Relaxed structures from a DFT study of anatase TiO2 with 4 In for Ti and 4 Ta for Ti in 8 formula units; lowest arrangement found, stress-free

They can include metastable forms, forms that only their symmetry keeps from distorting, and reference structures, such as a clean host or a free molecule. Many lattices were held, and may come from another functional. Learned potentials proposed many of the starting structures, and made any amorphous part.

A crystal, started in the anatase structure (InTaO4), loosely relaxed in PBEsol with the lattice free:
{"group": "P4_122", "cell": {"a": 5.602, "c": 10.577}, "sites": [["In", "4a", 0, 0.2433, 0.5], ["O", "8d", 0.0192, 0.2617, 0.7031], ["O", "8d", 0.2645, 0.4943, 0.9462], ["Ta", "4b", 0.251, 0.5, 0.75]]}

A crystal, started in the anatase structure (InTaO4), relaxed in PBEsol with the lattice free:
{"group": "P2/c", "cell": {"a": 5.597, "b": 5.603, "c": 5.956, "beta": 117.35}, "sites": [["In", "2f", 0.5, 0.1215, 0.75], ["O", "4g", 0.1805, 0.3809, 0.6421], ["O", "4g", 0.2874, 0.145, 0.3436], ["Ta", "2e", 0, 0.3733, 0.25]]}

A crystal, started in the anatase structure (InTaO4), relaxed in r2SCAN+rVV10 with the lattice free:
{"group": "P2/c", "cell": {"a": 5.594, "b": 5.603, "c": 5.914, "beta": 117.35}, "sites": [["In", "2f", 0.5, 0.1228, 0.75], ["O", "4g", 0.1829, 0.3817, 0.6444], ["O", "4g", 0.2858, 0.1433, 0.34], ["Ta", "2e", 0, 0.3716, 0.25]]}

A crystal, started in the anatase structure (InTaO4), relaxed in LDA with the lattice free:
{"group": "P2/c", "cell": {"a": 5.548, "b": 5.552, "c": 5.927, "beta": 117.36}, "sites": [["In", "2f", 0.5, 0.1209, 0.75], ["O", "4g", 0.1804, 0.3796, 0.6418], ["O", "4g", 0.2889, 0.1449, 0.3441], ["Ta", "2e", 0, 0.3735, 0.25]]}
